Relaxed structures: Pm-3n Nb3Ge(100) on Cmce Ta3I7(001)

4 cells of Nb3Ge(100) on 1 of Ta3I7(001), with [001] along [1-10]; the film is strained by +4.2% and +0.5% in the plane and −1.5% along its normal. The learned potential PET-MAD placed the film on the substrate, for up to three pairs of terminations. DFT then relaxed up to 6 Å on each side of the interface, with the rest of the substrate held and the rest of the film rigid, and the same atoms of each slab alone.

The interface (20 Ge, 56 I, 60 Nb and 24 Ta atoms), relaxed in r2SCAN+rVV10:
160
Lattice="10.5116 0 0 0.3796 10.5048 0 0 0 51.2" pbc="T T F"
I 1.857 9.152 6.551
I 9.625 6.599 6.741
I 0.45 2.342 6.879
I 8.55 10.258 6.878
Ta 10.327 8.824 8.543
Ta 1.569 0.478 8.642
Ta 9.437 1.113 8.983
I 4.07 9.453 9.648
I 1.393 6.817 9.736
I 2.848 2.674 9.839
I 8.09 7.811 9.898
I 6.852 1.134 10.11
I 9.53 3.704 10.087
Ta 1.444 9.395 10.825
Ta 0.562 1.659 11.241
Ta 9.217 9.992 11.233
I 2.313 0.276 12.936
I 4.076 6.673 12.857
I 10.531 8.203 12.936
I 1.293 4.109 13.058
I 6.738 9.361 13.058
I 5.086 2.951 13.18
I 7.759 5.529 13.18
I 9.142 1.42 13.259
Ta 3.782 4.746 14.883
Ta 6.012 6.897 14.883
Ta 6.51 4.149 15.288
I 1.784 6.363 16.031
I 4.468 8.952 16.031
I 2.645 2.551 16.207
I 8.246 7.953 16.207
I 6.423 1.553 16.383
I 9.107 4.142 16.383
Ta 4.381 6.356 17.126
Ta 4.88 3.608 17.531
Ta 7.109 5.759 17.531
I 3.132 4.976 19.235
I 5.805 7.554 19.235
I 1.749 9.085 19.156
I 4.153 1.143 19.357
I 9.599 6.396 19.357
I 0.36 2.302 19.479
I 8.578 10.228 19.479
I 6.815 3.832 19.558
Ta 1.664 0.506 21.182
Ta 10.325 8.86 21.182
Ta 9.447 1.104 21.587
I 1.357 6.805 22.33
I 4.042 9.394 22.33
I 2.8 2.701 22.506
I 8.091 7.804 22.506
I 6.85 1.11 22.682
I 9.534 3.7 22.682
Ta 1.444 9.401 23.425
Ta 0.566 1.644 23.83
Ta 9.227 9.999 23.83
I 2.313 0.276 25.534
I 4.076 6.673 25.455
I 10.531 8.203 25.534
I 1.293 4.109 25.655
I 6.738 9.361 25.655
I 5.086 2.951 25.777
I 7.759 5.529 25.777
I 9.142 1.42 25.856
Ta 6.054 6.971 27.438
Ta 3.715 4.739 27.451
Ta 6.478 4.171 27.88
I 1.732 6.439 28.632
I 8.416 7.967 28.759
I 4.596 9.04 28.79
I 2.619 2.576 29.02
I 9.125 4.146 29.04
I 6.369 1.604 29.11
Ta 4.461 6.293 29.459
Ta 7.067 5.811 29.984
Ta 4.888 3.754 30.174
I 2.944 5.193 31.947
I 6.943 7.901 32.046
I 7.01 3.737 32.071
I 2.633 10.369 32.062
Nb 4.448 2.982 33.351
Nb 4.252 8.148 33.401
Nb 9.528 3.079 33.501
Nb 9.568 8.289 33.503
Ge 9.523 0.453 34.679
Nb 1.681 1.733 34.687
Nb 1.807 4.268 34.664
Ge 9.703 5.69 34.721
Nb 1.876 7.001 34.743
Nb 1.95 9.548 34.743
Ge 4.394 0.501 34.767
Nb 6.969 1.764 34.79
Nb 7.111 4.366 34.811
Ge 4.572 5.744 34.837
Nb 7.108 7.029 34.799
Nb 7.305 9.641 34.795
Nb 4.342 3.127 35.816
Nb 4.539 8.372 35.838
Nb 9.693 3.07 35.899
Nb 9.832 8.299 35.894
Nb 0.371 0.448 37.205
Nb 2.959 0.448 37.204
Nb 8.227 0.434 37.205
Nb 5.604 0.48 37.22
Ge 1.779 3.067 37.215
Nb 0.554 5.681 37.221
Nb 3.161 5.687 37.211
Nb 8.426 5.7 37.238
Ge 1.955 8.307 37.249
Ge 7.016 3.071 37.267
Nb 5.8 5.695 37.253
Ge 7.208 8.329 37.265
Nb 4.396 3.078 38.509
Nb 9.656 3.079 38.504
Nb 4.572 8.33 38.5
Nb 9.826 8.336 38.503
Ge 4.299 0.448 39.748
Ge 9.555 0.448 39.748
Nb 1.702 1.753 39.749
Nb 6.957 1.753 39.749
Ge 4.489 5.701 39.748
Ge 9.744 5.701 39.748
Nb 1.891 7.005 39.749
Nb 7.147 7.005 39.749
Nb 1.83 4.398 39.75
Nb 7.086 4.398 39.75
Nb 2.02 9.651 39.75
Nb 7.276 9.651 39.75
Nb 4.393 3.075 41.038
Nb 9.649 3.075 41.038
Nb 4.583 8.327 41.038
Nb 9.839 8.327 41.038
Ge 1.764 3.075 42.193
Ge 7.02 3.075 42.193
Ge 1.954 8.327 42.193
Ge 7.21 8.327 42.193
Nb 2.974 0.438 42.276
Nb 8.23 0.438 42.276
Nb 0.366 0.46 42.275
Nb 5.622 0.46 42.275
Nb 0.556 5.712 42.275
Nb 3.164 5.69 42.276
Nb 5.812 5.712 42.275
Nb 8.42 5.69 42.276
Nb 4.399 3.08 43.703
Nb 9.655 3.08 43.703
Nb 4.589 8.333 43.703
Nb 9.845 8.333 43.703
Nb 1.766 1.816 44.63
Nb 7.022 1.816 44.63
Nb 1.769 4.338 44.632
Nb 7.025 4.338 44.632
Nb 1.956 7.068 44.63
Nb 7.211 7.068 44.63
Nb 1.959 9.59 44.632
Nb 7.215 9.59 44.632
Ge 4.306 0.453 44.674
Ge 9.562 0.453 44.674
Ge 4.496 5.706 44.674
Ge 9.752 5.706 44.674

The strained slab of Pm-3n Nb3Ge(100) alone (20 Ge and 60 Nb atoms), relaxed in r2SCAN+rVV10:
80
Lattice="10.5116 0 0 0.3796 10.5048 0 0 0 25.6" pbc="T T F"
Nb 4.396 3.054 7.236
Nb 9.612 3.056 7.234
Nb 4.546 8.309 7.234
Nb 9.849 8.306 7.235
Ge 4.289 0.434 8.354
Ge 9.545 0.434 8.357
Ge 4.479 5.687 8.358
Ge 9.735 5.685 8.353
Nb 1.687 1.779 8.492
Nb 6.947 1.78 8.491
Nb 1.831 4.341 8.489
Nb 7.082 4.34 8.489
Nb 1.88 7.033 8.491
Nb 7.135 7.032 8.491
Nb 2.016 9.592 8.489
Nb 7.276 9.593 8.489
Nb 4.384 3.06 9.598
Nb 9.65 3.062 9.598
Nb 4.584 8.315 9.597
Nb 9.829 8.312 9.598
Nb 0.367 0.44 10.903
Nb 2.963 0.427 10.902
Nb 5.624 0.442 10.902
Nb 8.22 0.429 10.904
Nb 0.558 5.693 10.902
Nb 3.155 5.682 10.904
Nb 5.813 5.693 10.902
Nb 8.409 5.681 10.902
Ge 1.762 3.061 10.978
Ge 7.018 3.061 10.977
Ge 1.951 8.313 10.977
Ge 7.207 8.313 10.978
Nb 4.389 3.062 12.2
Nb 9.645 3.061 12.2
Nb 4.579 8.313 12.2
Nb 9.834 8.314 12.2
Ge 4.295 0.434 13.45
Ge 9.55 0.434 13.45
Ge 4.484 5.687 13.45
Ge 9.74 5.687 13.45
Nb 1.698 1.739 13.45
Nb 6.953 1.739 13.45
Nb 1.826 4.384 13.452
Nb 7.082 4.384 13.452
Nb 1.887 6.992 13.45
Nb 7.143 6.992 13.45
Nb 2.016 9.637 13.452
Nb 7.272 9.637 13.452
Nb 4.389 3.061 14.739
Nb 9.645 3.061 14.739
Nb 4.579 8.313 14.739
Nb 9.834 8.313 14.739
Ge 1.76 3.061 15.894
Ge 7.016 3.061 15.894
Ge 1.95 8.313 15.894
Ge 7.205 8.313 15.894
Nb 0.362 0.446 15.976
Nb 2.97 0.424 15.977
Nb 5.618 0.446 15.976
Nb 8.226 0.424 15.977
Nb 0.552 5.699 15.976
Nb 3.16 5.676 15.977
Nb 5.807 5.699 15.976
Nb 8.415 5.676 15.977
Nb 4.395 3.067 17.404
Nb 9.651 3.067 17.404
Nb 4.585 8.319 17.404
Nb 9.84 8.319 17.404
Nb 1.762 1.802 18.332
Nb 7.017 1.802 18.332
Nb 1.765 4.324 18.333
Nb 7.021 4.324 18.333
Nb 1.951 7.055 18.332
Nb 7.207 7.055 18.332
Nb 1.955 9.576 18.333
Nb 7.211 9.576 18.333
Ge 4.302 0.44 18.376
Ge 9.558 0.44 18.376
Ge 4.492 5.692 18.376
Ge 9.748 5.692 18.376

The interface (20 Ge, 56 I, 60 Nb and 24 Ta atoms), relaxed in r2SCAN+rVV10:
160
Lattice="10.5116 0 0 0.3796 10.5048 0 0 0 53.76" pbc="T T F"
I 1.857 9.152 7.133
I 9.625 6.599 7.323
I 0.45 2.342 7.461
I 8.55 10.258 7.46
Ta 10.327 8.824 9.125
Ta 1.569 0.478 9.224
Ta 9.437 1.113 9.565
I 4.07 9.453 10.23
I 1.393 6.817 10.319
I 2.848 2.674 10.421
I 8.09 7.811 10.48
I 6.852 1.134 10.692
I 9.53 3.704 10.669
Ta 1.444 9.395 11.407
Ta 0.562 1.659 11.823
Ta 9.217 9.992 11.816
I 4.076 6.673 13.439
I 2.313 0.276 13.518
I 10.531 8.203 13.518
I 1.293 4.109 13.64
I 6.738 9.361 13.64
I 9.142 1.42 13.841
I 5.086 2.951 13.762
I 7.759 5.529 13.762
Ta 3.782 4.746 15.466
Ta 6.012 6.897 15.466
Ta 6.51 4.149 15.87
I 1.784 6.363 16.613
I 4.468 8.952 16.613
I 2.645 2.551 16.79
I 8.246 7.953 16.79
I 6.423 1.553 16.965
I 9.107 4.142 16.965
Ta 4.381 6.356 17.709
Ta 4.88 3.608 18.113
Ta 7.109 5.759 18.113
I 1.749 9.085 19.738
I 3.132 4.976 19.817
I 5.805 7.554 19.817
I 4.153 1.143 19.939
I 9.599 6.396 19.939
I 0.36 2.302 20.061
I 6.815 3.832 20.14
I 8.578 10.228 20.061
Ta 1.664 0.506 21.764
Ta 10.325 8.86 21.764
Ta 9.447 1.104 22.169
I 1.357 6.805 22.912
I 4.042 9.394 22.912
I 2.8 2.701 23.088
I 8.091 7.804 23.088
I 6.85 1.11 23.264
I 9.534 3.7 23.264
Ta 1.444 9.401 24.007
Ta 0.566 1.644 24.412
Ta 9.227 9.999 24.412
I 4.076 6.673 26.037
I 2.313 0.276 26.116
I 10.531 8.203 26.116
I 1.293 4.109 26.238
I 6.738 9.361 26.238
I 9.142 1.42 26.438
I 5.086 2.951 26.36
I 7.759 5.529 26.36
Ta 3.72 4.761 28.038
Ta 6.052 6.987 28.017
Ta 6.477 4.187 28.471
I 1.73 6.456 29.165
I 8.38 7.964 29.36
I 4.573 9.072 29.363
I 2.617 2.614 29.542
I 9.095 4.199 29.609
I 6.344 1.632 29.721
Ta 4.458 6.334 30.029
Ta 7.061 5.842 30.623
Ta 4.859 3.804 30.728
I 2.924 5.156 32.523
I 7.011 3.773 32.692
I 6.724 7.882 32.653
I 1.94 0.656 32.783
Nb 1.909 2.012 35.316
Nb 2.058 4.667 35.31
Nb 7.313 7.186 35.348
Nb 2.177 9.921 35.339
Nb 7.442 9.947 35.341
Nb 7.152 1.967 35.352
Ge 9.88 3.337 35.39
Nb 7.244 4.713 35.386
Nb 2.114 7.26 35.367
Ge 10.042 8.595 35.379
Ge 4.562 3.3 35.476
Ge 4.672 8.589 35.454
Nb 9.681 0.713 36.331
Nb 9.935 5.966 36.306
Nb 4.519 0.692 36.372
Nb 4.668 5.953 36.384
Ge 1.858 0.715 37.81
Ge 7.103 0.711 37.832
Nb 5.892 3.329 37.832
Nb 8.514 3.32 37.786
Nb 0.63 3.36 37.812
Nb 3.251 3.354 37.839
Ge 2.042 5.963 37.821
Nb 0.811 8.572 37.797
Nb 3.428 8.561 37.845
Nb 6.081 8.606 37.799
Nb 8.7 8.6 37.788
Ge 7.294 5.965 37.86
Nb 4.475 0.714 39.029
Nb 9.736 0.715 39.017
Nb 4.664 5.965 39.039
Nb 9.929 5.967 39.014
Nb 1.905 2.037 40.317
Nb 7.161 2.037 40.317
Ge 4.572 3.342 40.318
Ge 9.828 3.342 40.318
Nb 1.978 4.644 40.315
Nb 7.234 4.644 40.315
Nb 2.095 7.289 40.317
Nb 7.351 7.289 40.317
Ge 4.762 8.595 40.318
Ge 10.018 8.595 40.318
Nb 2.168 9.896 40.315
Nb 7.424 9.896 40.315
Nb 4.475 0.713 41.591
Nb 9.731 0.713 41.591
Nb 4.665 5.965 41.591
Nb 9.921 5.965 41.591
Ge 1.848 0.711 42.768
Ge 7.104 0.711 42.768
Ge 2.038 5.964 42.768
Ge 7.293 5.964 42.768
Nb 0.65 3.344 42.869
Nb 3.236 3.331 42.871
Nb 5.906 3.344 42.869
Nb 8.492 3.331 42.871
Nb 0.84 8.597 42.869
Nb 3.426 8.583 42.871
Nb 6.096 8.597 42.869
Nb 8.682 8.583 42.871
Nb 4.479 0.715 44.195
Nb 9.735 0.715 44.195
Nb 4.668 5.967 44.195
Nb 9.924 5.967 44.195
Nb 1.921 1.984 45.292
Nb 7.176 1.984 45.292
Nb 1.977 4.696 45.289
Nb 7.232 4.696 45.289
Nb 2.11 7.236 45.292
Nb 7.366 7.236 45.292
Nb 2.166 9.948 45.289
Nb 7.422 9.948 45.289
Ge 4.574 3.339 45.37
Ge 9.829 3.339 45.37
Ge 4.763 8.591 45.37
Ge 10.019 8.591 45.37
Nb 4.478 0.708 46.556
Nb 9.734 0.708 46.556
Nb 4.668 5.96 46.556
Nb 9.924 5.96 46.556

The strained slab of Pm-3n Nb3Ge(100) alone (20 Ge and 60 Nb atoms), relaxed in r2SCAN+rVV10:
80
Lattice="10.5116 0 0 0.3796 10.5048 0 0 0 25.6" pbc="T T F"
Nb 1.502 0.562 7.232
Nb 6.758 0.562 7.232
Nb 1.59 3.034 7.233
Nb 6.846 3.034 7.232
Ge 4.269 4.425 7.183
Ge 9.524 4.425 7.183
Nb 1.692 5.815 7.232
Nb 6.947 5.815 7.232
Nb 1.78 8.287 7.232
Nb 7.036 8.287 7.233
Ge 4.458 9.677 7.183
Ge 9.714 9.677 7.183
Nb 4.174 1.798 8.167
Nb 9.43 1.798 8.167
Nb 4.364 7.051 8.167
Nb 9.62 7.051 8.167
Nb 0.329 4.432 9.624
Nb 2.951 4.417 9.623
Nb 5.585 4.432 9.624
Nb 8.207 4.417 9.623
Nb 0.519 9.684 9.624
Nb 3.141 9.67 9.623
Nb 5.775 9.684 9.624
Nb 8.397 9.67 9.624
Ge 1.545 1.799 9.691
Ge 6.801 1.799 9.691
Ge 1.735 7.051 9.691
Ge 6.99 7.051 9.691
Nb 4.173 1.798 10.86
Nb 9.429 1.798 10.86
Nb 4.363 7.051 10.86
Nb 9.618 7.051 10.86
Nb 1.486 0.475 12.141
Nb 6.742 0.475 12.141
Nb 1.603 3.12 12.143
Nb 6.858 3.12 12.143
Ge 4.269 4.426 12.144
Ge 9.525 4.426 12.144
Nb 1.676 5.728 12.141
Nb 6.932 5.728 12.141
Nb 1.792 8.372 12.143
Nb 7.048 8.372 12.143
Ge 4.459 9.678 12.144
Ge 9.715 9.678 12.144
Nb 4.173 1.797 13.418
Nb 9.429 1.797 13.418
Nb 4.363 7.049 13.418
Nb 9.618 7.049 13.418
Ge 1.545 1.795 14.594
Ge 6.801 1.795 14.594
Ge 1.735 7.047 14.594
Ge 6.991 7.047 14.594
Nb 0.348 4.428 14.695
Nb 2.934 4.414 14.697
Nb 5.604 4.428 14.695
Nb 8.189 4.414 14.697
Nb 0.538 9.68 14.695
Nb 3.123 9.666 14.697
Nb 5.794 9.68 14.695
Nb 8.379 9.666 14.697
Nb 4.176 1.798 16.021
Nb 9.432 1.798 16.021
Nb 4.366 7.051 16.021
Nb 9.622 7.051 16.021
Nb 1.484 0.527 17.116
Nb 6.74 0.527 17.116
Nb 1.618 3.067 17.118
Nb 6.874 3.067 17.118
Nb 1.674 5.779 17.116
Nb 6.93 5.779 17.116
Nb 1.808 8.319 17.118
Nb 7.064 8.319 17.118
Ge 4.271 4.422 17.197
Ge 9.527 4.422 17.197
Ge 4.461 9.675 17.197
Ge 9.717 9.675 17.197
Nb 4.176 1.791 18.382
Nb 9.432 1.791 18.382
Nb 4.366 7.043 18.382
Nb 9.621 7.043 18.382
